Relaxed structures from a DFT study of interstitial O at the Σ3 (111)[1-10] symmetric tilt grain boundary in CsCl-type RuAl

They can include metastable forms and reference structures, such as a clean host or a free molecule. Learned potentials proposed many of the starting structures, and made any amorphous part.

A periodic cell (Al56ORu56), relaxed in r2SCAN with the first 20 atoms held:
113
Lattice="8.4373 0 0 4.2186 7.3069 0 0 0 24.9677" pbc="T T T"
Al 4.219 1.218 0
Al 8.437 1.218 0
Al 6.328 4.871 0
Al 10.547 4.871 0
Ru 2.109 0 1.16
Ru 6.328 0 1.16
Ru 4.219 3.653 1.16
Ru 8.437 3.653 1.16
Al 2.109 2.436 1.958
Al 6.328 2.436 1.958
Al 4.219 6.089 1.958
Al 8.437 6.089 1.958
Al 2.109 2.436 23.01
Al 6.328 2.436 23.01
Al 4.219 6.089 23.01
Al 8.437 6.089 23.01
Ru 2.109 0 23.808
Ru 6.328 0 23.808
Ru 4.219 3.653 23.808
Ru 8.437 3.653 23.808
Ru 4.219 1.218 2.615
Ru 8.437 1.218 2.616
Ru 6.328 4.87 2.615
Ru 10.547 4.87 2.614
Al 4.218 3.653 3.747
Al 8.438 3.652 3.748
Al 6.328 7.306 3.748
Al 10.547 7.306 3.749
Ru 2.11 2.436 4.489
Ru 6.328 2.436 4.49
Ru 4.217 6.088 4.488
Ru 8.438 6.088 4.486
Al 4.218 1.216 5.355
Al 8.439 1.217 5.354
Al 6.328 4.873 5.353
Al 10.546 4.871 5.365
Ru 2.109 0.003 6.236
Ru 6.33 0.003 6.239
Ru 4.22 3.653 6.235
Ru 8.436 3.652 6.237
Al 2.109 2.441 7.12
Al 6.328 2.438 7.12
Al 4.216 6.09 7.117
Al 8.442 6.09 7.109
Ru 4.216 1.223 7.978
Ru 8.44 1.22 7.982
Ru 6.326 4.875 7.974
Ru 10.551 4.871 7.994
Al 2.103 0.008 8.731
Al 6.328 0 8.731
Al 4.222 3.653 8.728
Al 8.441 3.661 8.727
Ru 8.439 6.086 9.802
Ru 6.337 2.431 9.856
Ru 2.11 2.46 9.868
Ru 4.206 6.068 9.852
Al 4.218 1.206 10.506
Al 8.455 1.191 10.51
Al 6.337 4.879 10.508
Al 10.538 4.871 10.602
Ru 6.341 0.046 11.289
Ru 4.251 3.635 11.327
Ru 8.394 3.598 11.313
Ru 6.353 7.295 11.315
Al 2.122 2.358 12.483
Al 6.335 2.368 12.484
O 10.153 5.406 12.483
Al 4.306 6.122 12.483
Al 8.39 6.068 12.484
Ru 4.249 3.635 13.641
Ru 6.339 0.045 13.678
Ru 8.392 3.598 13.655
Ru 6.35 7.295 13.655
Al 10.536 4.871 14.365
Al 4.216 1.206 14.462
Al 8.452 1.191 14.459
Al 6.336 4.878 14.459
Ru 6.335 2.43 15.112
Ru 2.108 2.459 15.099
Ru 4.205 6.068 15.115
Ru 8.438 6.086 15.166
Al 2.102 0.007 16.238
Al 6.327 0 16.236
Al 4.221 3.652 16.24
Al 8.439 3.66 16.24
Ru 4.215 1.222 16.989
Ru 8.438 1.22 16.987
Ru 6.325 4.875 16.994
Ru 10.55 4.871 16.974
Al 2.108 2.441 17.848
Al 6.326 2.438 17.848
Al 4.215 6.09 17.85
Al 8.441 6.09 17.859
Ru 2.107 0.003 18.732
Ru 6.329 0.002 18.729
Ru 4.219 3.653 18.733
Ru 8.435 3.652 18.731
Al 4.217 1.216 19.613
Al 8.438 1.216 19.614
Al 6.327 4.873 19.615
Al 10.546 4.871 19.603
Ru 2.109 2.436 20.479
Ru 6.327 2.435 20.478
Ru 4.217 6.087 20.48
Ru 8.438 6.088 20.481
Al 4.217 3.652 21.221
Al 8.438 3.652 21.22
Al 6.328 7.306 21.22
Al 10.546 7.306 21.219
Ru 4.219 1.217 22.353
Ru 8.436 1.217 22.352
Ru 6.328 4.87 22.353
Ru 10.547 4.87 22.353

A periodic cell (Al56ORu56), relaxed in r2SCAN with the first 20 atoms held:
113
Lattice="8.4373 0 0 4.2186 7.3069 0 0 0 24.9677" pbc="T T T"
Al 4.219 1.218 0
Al 8.437 1.218 0
Al 6.328 4.871 0
Al 10.547 4.871 0
Ru 2.109 0 1.16
Ru 6.328 0 1.16
Ru 4.219 3.653 1.16
Ru 8.437 3.653 1.16
Al 2.109 2.436 1.958
Al 6.328 2.436 1.958
Al 4.219 6.089 1.958
Al 8.437 6.089 1.958
Al 2.109 2.436 23.01
Al 6.328 2.436 23.01
Al 4.219 6.089 23.01
Al 8.437 6.089 23.01
Ru 2.109 0 23.808
Ru 6.328 0 23.808
Ru 4.219 3.653 23.808
Ru 8.437 3.653 23.808
Ru 4.219 1.22 2.612
Ru 8.437 1.219 2.613
Ru 6.328 4.872 2.613
Ru 10.547 4.874 2.61
Al 2.11 0.005 3.741
Al 6.328 0.008 3.742
Al 4.22 3.659 3.74
Al 8.437 3.659 3.74
Ru 2.11 2.44 4.477
Ru 6.328 2.443 4.484
Ru 4.219 6.099 4.48
Ru 8.438 6.098 4.48
Al 4.219 1.227 5.348
Al 8.437 1.227 5.348
Al 6.329 4.883 5.344
Al 10.547 4.882 5.321
Ru 2.11 0.007 6.225
Ru 6.328 0.017 6.23
Ru 4.224 3.667 6.221
Ru 8.434 3.667 6.221
Al 6.329 2.447 7.112
Al 2.11 2.455 7.074
Al 4.224 6.112 7.098
Al 8.433 6.112 7.097
Ru 10.547 4.896 7.92
Ru 4.207 1.241 7.969
Ru 8.45 1.241 7.97
Ru 6.328 4.891 7.967
Al 6.329 0.042 8.73
Al 4.226 3.688 8.71
Al 8.431 3.688 8.71
Al 2.11 0.012 8.751
Ru 2.11 2.451 9.71
Ru 4.235 6.1 9.786
Ru 8.423 6.1 9.785
Ru 6.329 2.47 9.876
Al 10.547 5.058 10.368
Al 4.205 1.191 10.516
Al 8.453 1.191 10.517
Al 6.329 4.91 10.542
Ru 4.276 3.616 11.306
Ru 8.382 3.615 11.308
Ru 2.11 0.034 11.37
Ru 6.329 0.033 11.358
O 10.546 3.665 11.493
Al 4.25 6.093 12.434
Al 8.407 6.092 12.433
Al 6.328 2.43 12.498
Al 2.109 2.289 12.673
Ru 4.269 3.643 13.665
Ru 8.385 3.643 13.666
Ru 6.328 7.246 13.713
Ru 10.546 7.257 13.685
Al 4.212 1.213 14.469
Al 8.442 1.212 14.468
Al 6.327 4.84 14.493
Al 10.547 4.804 14.482
Ru 6.328 2.397 15.14
Ru 4.204 6.079 15.107
Ru 8.451 6.079 15.105
Ru 2.108 2.407 15.196
Al 4.215 3.639 16.249
Al 8.44 3.639 16.25
Al 6.328 7.284 16.276
Al 10.546 7.291 16.267
Ru 4.22 1.2 17.004
Ru 8.436 1.2 17.004
Ru 6.327 4.851 16.999
Ru 10.546 4.859 17.005
Al 2.109 2.421 17.879
Al 6.328 2.418 17.866
Al 4.22 6.075 17.862
Al 8.435 6.075 17.861
Ru 4.22 3.641 18.74
Ru 8.436 3.641 18.74
Ru 6.327 7.29 18.75
Ru 10.546 7.292 18.747
Al 4.218 1.207 19.625
Al 8.437 1.206 19.625
Al 6.328 4.857 19.623
Al 10.547 4.857 19.625
Ru 2.109 2.424 20.49
Ru 6.328 2.424 20.488
Ru 4.218 6.078 20.487
Ru 8.437 6.078 20.487
Al 4.218 3.644 21.225
Al 8.437 3.644 21.225
Al 6.328 7.297 21.23
Al 10.546 7.297 21.229
Ru 4.219 1.214 22.357
Ru 8.436 1.214 22.357
Ru 6.328 4.867 22.356
Ru 10.547 4.868 22.358

A periodic cell (Al56ORu56), relaxed in r2SCAN with the first 20 atoms held:
113
Lattice="8.4373 0 0 4.2186 7.3069 0 0 0 24.9677" pbc="T T T"
Al 4.219 1.218 0
Al 8.437 1.218 0
Al 6.328 4.871 0
Al 10.547 4.871 0
Ru 2.109 0 1.16
Ru 6.328 0 1.16
Ru 4.219 3.653 1.16
Ru 8.437 3.653 1.16
Al 2.109 2.436 1.958
Al 6.328 2.436 1.958
Al 4.219 6.089 1.958
Al 8.437 6.089 1.958
Al 2.109 2.436 23.01
Al 6.328 2.436 23.01
Al 4.219 6.089 23.01
Al 8.437 6.089 23.01
Ru 2.109 0 23.808
Ru 6.328 0 23.808
Ru 4.219 3.653 23.808
Ru 8.437 3.653 23.808
Ru 4.219 1.217 2.605
Ru 8.434 1.214 2.611
Ru 6.324 4.87 2.612
Ru 10.548 4.871 2.61
Al 8.434 3.65 3.736
Al 6.324 7.303 3.737
Al 4.213 3.651 3.755
Al 10.543 7.301 3.754
Ru 2.103 2.433 4.476
Ru 6.326 2.433 4.474
Ru 4.213 6.084 4.486
Ru 8.433 6.083 4.476
Al 4.208 1.211 5.317
Al 8.428 1.212 5.343
Al 6.319 4.865 5.344
Al 10.548 4.871 5.35
Ru 2.11 0 6.221
Ru 8.433 3.651 6.216
Ru 6.303 0.014 6.255
Ru 4.218 3.625 6.255
Al 2.084 2.445 7.071
Al 6.347 2.448 7.102
Al 4.195 6.076 7.079
Al 8.432 6.063 7.072
Ru 4.259 1.242 7.927
Ru 8.429 1.236 7.969
Ru 6.339 4.857 7.97
Ru 10.548 4.873 7.983
Al 6.13 7.194 8.641
Al 8.435 3.653 8.717
Al 6.375 0.004 8.766
Al 4.244 3.694 8.767
O 3.222 0.642 9.631
Ru 6.323 2.433 9.835
Ru 2.081 2.503 9.813
Ru 8.482 6.032 9.815
Ru 4.23 6.097 9.833
Al 8.435 1.218 10.521
Al 6.327 4.871 10.522
Al 10.582 4.891 10.534
Al 4.341 1.289 10.928
Ru 8.471 3.674 11.288
Ru 4.232 3.687 11.374
Ru 10.582 7.303 11.372
Ru 2.13 0.014 11.454
Al 2.121 2.474 12.485
Al 6.401 2.483 12.503
Al 4.271 6.122 12.474
Al 8.472 6.085 12.486
Ru 8.463 3.67 13.638
Ru 2.118 0.008 13.743
Ru 6.357 0.005 13.693
Ru 4.235 3.679 13.695
Al 4.25 1.236 14.48
Al 8.441 1.253 14.471
Al 6.359 4.86 14.47
Al 10.553 4.878 14.461
Ru 2.135 2.43 15.12
Ru 6.338 2.444 15.138
Ru 4.242 6.104 15.105
Ru 8.442 6.116 15.122
Al 8.45 3.663 16.235
Al 2.12 0.009 16.302
Al 6.341 0.009 16.266
Al 4.23 3.663 16.268
Ru 4.232 1.227 17.008
Ru 8.447 1.228 16.997
Ru 6.34 4.878 16.998
Ru 10.557 4.879 16.986
Al 2.118 2.445 17.865
Al 6.339 2.444 17.867
Al 4.227 6.096 17.862
Al 8.449 6.095 17.865
Ru 6.337 0.005 18.745
Ru 4.227 3.66 18.745
Ru 8.447 3.66 18.734
Ru 2.117 0.005 18.758
Al 4.227 1.223 19.626
Al 8.444 1.224 19.622
Al 6.337 4.873 19.623
Al 10.553 4.875 19.618
Ru 2.115 2.439 20.488
Ru 6.334 2.438 20.489
Ru 4.225 6.092 20.486
Ru 8.444 6.092 20.488
Al 2.114 0.002 21.233
Al 6.334 0.001 21.227
Al 4.223 3.656 21.227
Al 8.443 3.656 21.222
Ru 4.221 1.219 22.359
Ru 8.439 1.219 22.358
Ru 6.331 4.872 22.358
Ru 10.549 4.872 22.358

A periodic cell (Al56ORu56), relaxed in r2SCAN with the first 20 atoms held:
113
Lattice="8.4373 0 0 4.2186 7.3069 0 0 0 24.9677" pbc="T T T"
Al 4.219 1.218 0
Al 8.437 1.218 0
Al 6.328 4.871 0
Al 10.547 4.871 0
Ru 2.109 0 1.16
Ru 6.328 0 1.16
Ru 4.219 3.653 1.16
Ru 8.437 3.653 1.16
Al 2.109 2.436 1.958
Al 6.328 2.436 1.958
Al 4.219 6.089 1.958
Al 8.437 6.089 1.958
Al 2.109 2.436 23.01
Al 6.328 2.436 23.01
Al 4.219 6.089 23.01
Al 8.437 6.089 23.01
Ru 2.109 0 23.808
Ru 6.328 0 23.808
Ru 4.219 3.653 23.808
Ru 8.437 3.653 23.808
Ru 4.22 1.216 2.602
Ru 8.423 1.209 2.619
Ru 6.321 4.867 2.606
Ru 10.546 4.872 2.602
Al 8.423 3.646 3.741
Al 6.315 7.297 3.741
Al 4.211 3.648 3.752
Al 10.543 7.304 3.767
Ru 2.108 2.434 4.456
Ru 6.307 2.438 4.499
Ru 4.211 6.069 4.499
Ru 8.429 6.084 4.474
Al 4.213 1.194 5.324
Al 8.403 1.198 5.336
Al 6.319 4.866 5.338
Al 10.523 4.878 5.324
Ru 8.422 3.673 6.229
Ru 6.337 7.285 6.229
Ru 4.22 3.655 6.258
Ru 10.533 7.3 6.282
Al 1.905 2.319 6.897
Al 6.366 2.436 7.128
Al 4.237 6.124 7.128
Al 8.449 6.096 7.102
Ru 4.247 1.196 8.012
Ru 8.444 1.223 8.019
Ru 6.364 4.893 7.969
Ru 10.541 4.908 8.012
O 3.106 3.012 8.063
Al 8.411 3.667 8.728
Al 6.325 7.279 8.728
Al 6.356 0.017 8.792
Al 4.472 3.8 8.945
Ru 8.468 6.108 9.838
Ru 2.086 2.423 9.895
Ru 6.375 2.453 9.855
Ru 4.256 6.122 9.853
Al 4.286 1.246 10.602
Al 8.436 1.217 10.562
Al 6.372 4.897 10.566
Al 10.603 4.918 10.601
Ru 2.149 0.056 11.321
Ru 8.506 3.661 11.321
Ru 6.361 0.021 11.389
Ru 4.241 3.668 11.433
Al 2.169 2.473 12.529
Al 6.36 2.467 12.482
Al 4.258 6.108 12.481
Al 8.472 6.113 12.491
Ru 2.134 0.016 13.645
Ru 8.462 3.671 13.645
Ru 6.363 0.022 13.704
Ru 4.254 3.676 13.756
Al 4.231 1.221 14.472
Al 8.479 1.245 14.455
Al 6.377 4.901 14.458
Al 10.553 4.884 14.471
Ru 6.346 2.448 15.105
Ru 2.14 2.456 15.136
Ru 4.236 6.103 15.104
Ru 8.469 6.11 15.129
Al 2.128 0.014 16.241
Al 8.456 3.667 16.241
Al 6.348 0.015 16.272
Al 4.237 3.667 16.291
Ru 4.236 1.229 17
Ru 8.456 1.231 16.985
Ru 6.347 4.885 16.986
Ru 10.563 4.884 16.999
Al 2.123 2.446 17.865
Al 6.346 2.447 17.86
Al 4.236 6.102 17.86
Al 8.451 6.099 17.862
Ru 2.123 0.009 18.735
Ru 6.342 0.009 18.745
Ru 8.45 3.663 18.735
Ru 4.233 3.663 18.752
Al 4.229 1.223 19.623
Al 8.45 1.225 19.615
Al 6.341 4.879 19.616
Al 10.556 4.878 19.622
Ru 2.119 2.44 20.487
Ru 6.338 2.441 20.485
Ru 4.229 6.094 20.485
Ru 8.447 6.094 20.487
Al 2.117 0.004 21.222
Al 6.337 0.004 21.226
Al 4.227 3.657 21.23
Al 8.445 3.657 21.222
Ru 4.222 1.219 22.358
Ru 8.441 1.219 22.358
Ru 6.332 4.873 22.357
Ru 10.55 4.874 22.357

A periodic cell (Al56ORu56), relaxed in r2SCAN with the first 20 atoms held:
113
Lattice="8.4373 0 0 4.2186 7.3069 0 0 0 24.9677" pbc="T T T"
Al 4.219 1.218 0
Al 8.437 1.218 0
Al 6.328 4.871 0
Al 10.547 4.871 0
Ru 2.109 0 1.16
Ru 6.328 0 1.16
Ru 4.219 3.653 1.16
Ru 8.437 3.653 1.16
Al 2.109 2.436 1.958
Al 6.328 2.436 1.958
Al 4.219 6.089 1.958
Al 8.437 6.089 1.958
Al 2.109 2.436 23.01
Al 6.328 2.436 23.01
Al 4.219 6.089 23.01
Al 8.437 6.089 23.01
Ru 2.109 0 23.808
Ru 6.328 0 23.808
Ru 4.219 3.653 23.808
Ru 8.437 3.653 23.808
Ru 4.218 1.217 2.614
Ru 8.437 1.216 2.615
Ru 6.328 4.871 2.615
Ru 10.547 4.871 2.615
Al 4.218 3.651 3.748
Al 8.438 3.651 3.748
Al 6.329 7.306 3.747
Al 10.546 7.305 3.749
Ru 2.11 2.433 4.489
Ru 6.327 2.433 4.487
Ru 4.219 6.087 4.489
Ru 8.437 6.089 4.487
Al 4.219 1.217 5.365
Al 8.437 1.218 5.355
Al 6.329 4.869 5.354
Al 10.545 4.869 5.354
Ru 4.217 3.655 6.237
Ru 8.44 3.653 6.236
Ru 6.327 7.306 6.236
Ru 10.547 7.304 6.239
Al 2.113 2.435 7.12
Al 6.324 2.433 7.109
Al 4.22 6.09 7.12
Al 8.438 6.093 7.118
Ru 4.214 1.217 7.995
Ru 8.44 1.221 7.978
Ru 6.33 4.874 7.975
Ru 10.545 4.871 7.982
Al 2.104 0.001 8.728
Al 6.325 0.003 8.731
Al 4.221 3.65 8.728
Al 8.444 3.659 8.731
Ru 6.323 2.437 9.802
Ru 2.128 2.426 9.868
Ru 4.208 6.085 9.855
Ru 8.424 6.112 9.854
Al 8.428 1.226 10.505
Al 6.329 4.86 10.509
Al 10.513 4.871 10.509
Al 4.222 1.228 10.604
Ru 8.415 3.639 11.314
Ru 4.19 3.721 11.314
Ru 6.295 7.289 11.327
Ru 10.58 7.275 11.289
O 4.881 1.289 12.485
Al 2.035 2.466 12.484
Al 6.328 2.492 12.484
Al 8.418 6 12.485
Al 4.156 6.121 12.484
Ru 6.293 7.289 13.641
Ru 8.413 3.638 13.653
Ru 4.188 3.721 13.655
Ru 10.579 7.275 13.678
Al 4.221 1.228 14.364
Al 8.426 1.226 14.463
Al 6.328 4.86 14.459
Al 10.511 4.872 14.459
Ru 2.127 2.426 15.1
Ru 4.207 6.085 15.112
Ru 8.422 6.113 15.115
Ru 6.321 2.437 15.166
Al 2.103 0.001 16.24
Al 6.324 0.003 16.236
Al 4.22 3.65 16.241
Al 8.443 3.659 16.237
Ru 4.213 1.217 16.973
Ru 8.439 1.221 16.99
Ru 6.329 4.875 16.994
Ru 10.544 4.871 16.986
Al 2.111 2.435 17.848
Al 4.218 6.09 17.848
Al 6.323 2.433 17.859
Al 8.437 6.093 17.85
Ru 4.217 3.655 18.731
Ru 8.438 3.653 18.732
Ru 6.326 7.306 18.732
Ru 10.546 7.304 18.729
Al 4.219 1.217 19.603
Al 8.436 1.218 19.613
Al 6.329 4.869 19.615
Al 10.544 4.87 19.613
Ru 2.11 2.433 20.479
Ru 6.326 2.433 20.482
Ru 4.218 6.087 20.478
Ru 8.436 6.088 20.481
Al 4.218 3.651 21.22
Al 8.437 3.651 21.219
Al 6.328 7.306 21.221
Al 10.545 7.305 21.219
Ru 4.218 1.217 22.353
Ru 8.437 1.216 22.352
Ru 6.327 4.871 22.353
Ru 10.547 4.871 22.352

A slab (Al56ORu56, net moment 8.2 μB), relaxed in r2SCAN with the first 20 atoms held:
113
Lattice="8.4373 0 0 4.2186 7.3069 0 0 0 36.33" pbc="T T F"
Al 2.105 2.441 15.773
Al 6.323 2.441 15.773
Al 4.214 6.095 15.773
Al 8.433 6.095 15.773
Ru 2.105 0.006 16.574
Ru 6.323 0.006 16.574
Ru 4.214 3.659 16.574
Ru 8.433 3.659 16.574
Al 4.214 1.224 17.731
Al 8.433 1.224 17.731
Al 6.323 4.877 17.731
Al 10.542 4.877 17.731
Ru 2.105 0.006 18.892
Ru 6.323 0.006 18.892
Ru 4.214 3.659 18.892
Ru 8.433 3.659 18.892
Al 2.105 2.441 19.678
Al 6.323 2.441 19.678
Al 4.214 6.095 19.678
Al 8.433 6.095 19.678
O 9.419 1.76 6.14
Ru 8.558 3.679 6.449
Ru 2.217 0.015 6.515
Ru 4.279 3.854 6.454
Ru 10.301 7.221 6.457
Al 8.198 1.062 7.238
Al 4.242 1.412 7.241
Al 6.449 4.845 7.184
Al 10.562 4.886 7.288
Ru 2.083 2.444 7.933
Ru 4.269 6.007 7.919
Ru 8.432 6.179 7.868
Ru 6.324 2.468 7.983
Al 2.085 0.014 8.991
Al 6.339 0.008 8.963
Al 4.207 3.633 8.973
Al 8.421 3.668 8.954
Ru 8.428 1.219 9.75
Ru 4.205 1.223 9.773
Ru 6.33 4.889 9.757
Ru 10.546 4.868 9.78
Al 2.099 2.436 10.615
Al 6.322 2.448 10.62
Al 4.218 6.092 10.619
Al 8.434 6.096 10.623
Ru 2.106 0.007 11.489
Ru 6.326 0.005 11.475
Ru 4.214 3.661 11.489
Ru 8.438 3.662 11.475
Al 4.219 1.225 12.387
Al 8.432 1.227 12.382
Al 6.324 4.874 12.378
Al 10.543 4.88 12.395
Ru 2.106 2.442 13.242
Ru 6.325 2.444 13.241
Ru 4.217 6.095 13.242
Ru 8.432 6.098 13.243
Al 2.104 0.007 13.984
Al 6.326 0.007 13.977
Al 4.216 3.66 13.982
Al 8.433 3.659 13.976
Ru 4.215 1.224 15.11
Ru 8.432 1.225 15.11
Ru 6.324 4.877 15.111
Ru 10.542 4.878 15.11
Ru 4.214 1.224 20.355
Ru 8.433 1.224 20.355
Ru 6.324 4.877 20.354
Ru 10.542 4.877 20.355
Al 2.105 0.005 21.483
Al 6.324 0.005 21.484
Al 4.214 3.659 21.483
Al 8.433 3.659 21.484
Ru 2.105 2.441 22.214
Ru 6.323 2.441 22.214
Ru 4.214 6.095 22.214
Ru 8.433 6.095 22.214
Al 4.214 1.224 23.08
Al 8.433 1.224 23.08
Al 6.323 4.877 23.08
Al 10.542 4.877 23.08
Ru 2.105 0.006 23.98
Ru 6.323 0.006 23.98
Ru 4.214 3.659 23.98
Ru 8.433 3.659 23.98
Al 2.105 2.441 24.809
Al 6.323 2.441 24.809
Al 4.214 6.094 24.809
Al 8.433 6.094 24.809
Ru 4.214 1.222 25.696
Ru 8.433 1.222 25.696
Ru 6.323 4.876 25.696
Ru 10.542 4.876 25.696
Al 2.105 0.004 26.571
Al 6.323 0.004 26.571
Al 4.214 3.658 26.571
Al 8.433 3.658 26.571
Ru 2.105 2.439 27.387
Ru 6.323 2.439 27.387
Ru 4.214 6.093 27.387
Ru 8.433 6.093 27.387
Al 4.214 1.222 28.251
Al 8.433 1.222 28.251
Al 6.323 4.875 28.251
Al 10.542 4.875 28.251
Ru 2.105 0.004 29.178
Ru 6.323 0.004 29.178
Ru 4.214 3.657 29.178
Ru 8.433 3.657 29.178
Al 2.105 2.438 29.837
Al 6.323 2.438 29.837
Al 4.214 6.091 29.837
Al 8.433 6.091 29.837

A slab (Al56ORu56, net moment 7.8 μB), relaxed in r2SCAN with the first 20 atoms held:
113
Lattice="8.4373 0 0 4.2186 7.3069 0 0 0 36.33" pbc="T T F"
Al 2.105 2.441 15.773
Al 6.323 2.441 15.773
Al 4.214 6.095 15.773
Al 8.433 6.095 15.773
Ru 2.105 0.006 16.574
Ru 6.323 0.006 16.574
Ru 4.214 3.659 16.574
Ru 8.433 3.659 16.574
Al 4.214 1.224 17.731
Al 8.433 1.224 17.731
Al 6.323 4.877 17.731
Al 10.542 4.877 17.731
Ru 2.105 0.006 18.892
Ru 6.323 0.006 18.892
Ru 4.214 3.659 18.892
Ru 8.433 3.659 18.892
Al 2.105 2.441 19.678
Al 6.323 2.441 19.678
Al 4.214 6.095 19.678
Al 8.433 6.095 19.678
O 10.013 5.186 5.66
Ru 4.468 3.512 6.445
Ru 8.56 3.936 6.44
Ru 10.374 7.066 6.44
Ru 1.97 0.092 6.537
Al 8.217 1.349 7.108
Al 10.825 4.715 7.217
Al 4.197 1.137 7.265
Al 6.383 4.943 7.265
Ru 2.061 2.362 7.915
Ru 6.226 2.501 7.929
Ru 4.257 6.177 7.919
Ru 8.507 6.051 8.005
Al 6.349 0.052 8.944
Al 8.409 3.615 8.944
Al 4.178 3.684 8.968
Al 6.371 7.286 9.011
Ru 8.439 1.222 9.732
Ru 10.531 4.885 9.747
Ru 4.222 1.231 9.789
Ru 6.323 4.869 9.79
Al 2.1 2.445 10.608
Al 6.335 2.436 10.624
Al 4.21 6.099 10.608
Al 8.43 6.098 10.643
Ru 2.102 0.008 11.498
Ru 6.324 0.008 11.475
Ru 4.211 3.661 11.48
Ru 8.432 3.659 11.475
Al 4.214 1.225 12.397
Al 8.429 1.227 12.369
Al 6.323 4.877 12.397
Al 10.542 4.878 12.376
Ru 2.101 2.441 13.239
Ru 6.321 2.443 13.245
Ru 4.213 6.099 13.239
Ru 8.436 6.094 13.247
Al 2.104 0.007 13.987
Al 6.326 0.006 13.977
Al 4.21 3.662 13.978
Al 8.434 3.657 13.977
Ru 4.214 1.225 15.11
Ru 8.433 1.224 15.109
Ru 6.323 4.877 15.111
Ru 10.542 4.878 15.11
Ru 4.214 1.224 20.355
Ru 8.433 1.224 20.355
Ru 6.324 4.877 20.354
Ru 10.542 4.877 20.355
Al 2.105 0.005 21.483
Al 6.323 0.005 21.484
Al 4.214 3.659 21.484
Al 8.433 3.659 21.484
Ru 2.105 2.441 22.214
Ru 6.323 2.441 22.214
Ru 4.214 6.095 22.214
Ru 8.433 6.095 22.214
Al 4.214 1.223 23.08
Al 8.433 1.223 23.08
Al 6.323 4.877 23.08
Al 10.542 4.877 23.08
Ru 2.105 0.005 23.98
Ru 6.323 0.005 23.98
Ru 4.214 3.659 23.98
Ru 8.433 3.659 23.98
Al 2.105 2.441 24.809
Al 6.323 2.441 24.809
Al 4.214 6.094 24.809
Al 8.433 6.094 24.809
Ru 4.214 1.222 25.696
Ru 8.433 1.222 25.696
Ru 6.323 4.875 25.696
Ru 10.542 4.875 25.696
Al 2.105 0.004 26.571
Al 6.323 0.004 26.571
Al 4.214 3.657 26.571
Al 8.433 3.657 26.571
Ru 2.105 2.439 27.387
Ru 6.323 2.439 27.387
Ru 4.214 6.093 27.387
Ru 8.433 6.093 27.387
Al 4.214 1.222 28.251
Al 8.433 1.222 28.251
Al 6.323 4.875 28.251
Al 10.542 4.875 28.251
Ru 2.105 0.004 29.178
Ru 6.323 0.004 29.178
Ru 4.214 3.657 29.178
Ru 8.433 3.657 29.178
Al 2.105 2.438 29.837
Al 6.323 2.438 29.837
Al 4.214 6.091 29.837
Al 8.433 6.091 29.837

A slab (Al56ORu56, net moment 7.8 μB), relaxed in r2SCAN with the first 20 atoms held:
113
Lattice="8.4373 0 0 4.2186 7.3069 0 0 0 36.33" pbc="T T F"
Al 2.105 2.441 15.773
Al 6.323 2.441 15.773
Al 4.214 6.095 15.773
Al 8.433 6.095 15.773
Ru 2.105 0.006 16.574
Ru 6.323 0.006 16.574
Ru 4.214 3.659 16.574
Ru 8.433 3.659 16.574
Al 4.214 1.224 17.731
Al 8.433 1.224 17.731
Al 6.323 4.877 17.731
Al 10.542 4.877 17.731
Ru 2.105 0.006 18.892
Ru 6.323 0.006 18.892
Ru 4.214 3.659 18.892
Ru 8.433 3.659 18.892
Al 2.105 2.441 19.678
Al 6.323 2.441 19.678
Al 4.214 6.095 19.678
Al 8.433 6.095 19.678
O 3.686 1.53 5.662
Ru 2.237 0.277 6.439
Ru 4.043 3.413 6.439
Ru 10.795 7.171 6.446
Ru 8.294 3.736 6.537
Al 6.109 5.002 7.109
Al 4.496 1.064 7.222
Al 8.502 1.283 7.265
Al 10.519 4.794 7.264
Ru 6.374 2.522 7.916
Ru 8.386 6.017 7.915
Ru 4.116 6.152 7.928
Ru 2.182 2.401 8.004
Al 4.242 3.704 8.944
Al 6.299 7.27 8.943
Al 6.287 0.028 8.968
Al 8.482 3.634 9.011
Ru 4.204 1.231 9.749
Ru 6.33 4.876 9.732
Ru 8.432 1.215 9.789
Ru 10.551 4.884 9.789
Al 2.102 2.444 10.643
Al 6.319 2.446 10.608
Al 4.226 6.089 10.623
Al 8.428 6.097 10.608
Ru 2.105 0.005 11.474
Ru 6.321 0.008 11.48
Ru 4.215 3.661 11.474
Ru 8.43 3.661 11.499
Al 4.214 1.224 12.377
Al 8.433 1.223 12.397
Al 6.319 4.88 12.369
Al 10.543 4.878 12.397
Ru 2.108 2.44 13.247
Ru 6.323 2.445 13.238
Ru 4.212 6.096 13.244
Ru 8.43 6.094 13.238
Al 2.106 0.004 13.976
Al 6.32 0.008 13.978
Al 4.217 3.66 13.977
Al 8.432 3.66 13.987
Ru 4.213 1.224 15.11
Ru 8.432 1.224 15.11
Ru 6.324 4.877 15.109
Ru 10.543 4.878 15.111
Ru 4.214 1.224 20.355
Ru 8.433 1.224 20.355
Ru 6.323 4.877 20.354
Ru 10.542 4.877 20.355
Al 2.105 0.005 21.484
Al 6.323 0.005 21.484
Al 4.214 3.658 21.484
Al 8.433 3.658 21.483
Ru 2.105 2.441 22.214
Ru 6.324 2.441 22.214
Ru 4.214 6.095 22.214
Ru 8.433 6.094 22.214
Al 4.214 1.223 23.08
Al 8.433 1.223 23.08
Al 6.323 4.877 23.08
Al 10.542 4.877 23.08
Ru 2.105 0.005 23.98
Ru 6.323 0.005 23.98
Ru 4.214 3.659 23.98
Ru 8.433 3.659 23.98
Al 2.105 2.441 24.809
Al 6.323 2.441 24.809
Al 4.214 6.094 24.809
Al 8.433 6.094 24.809
Ru 4.214 1.222 25.696
Ru 8.433 1.222 25.696
Ru 6.323 4.875 25.696
Ru 10.542 4.875 25.696
Al 2.105 0.004 26.571
Al 6.323 0.004 26.571
Al 4.214 3.657 26.571
Al 8.433 3.657 26.571
Ru 2.105 2.439 27.387
Ru 6.323 2.439 27.387
Ru 4.214 6.093 27.387
Ru 8.433 6.093 27.387
Al 4.214 1.222 28.251
Al 8.433 1.222 28.251
Al 6.323 4.875 28.251
Al 10.542 4.875 28.251
Ru 2.105 0.004 29.178
Ru 6.323 0.004 29.178
Ru 4.214 3.657 29.178
Ru 8.433 3.657 29.178
Al 2.105 2.438 29.837
Al 6.323 2.438 29.837
Al 4.214 6.091 29.837
Al 8.433 6.091 29.837
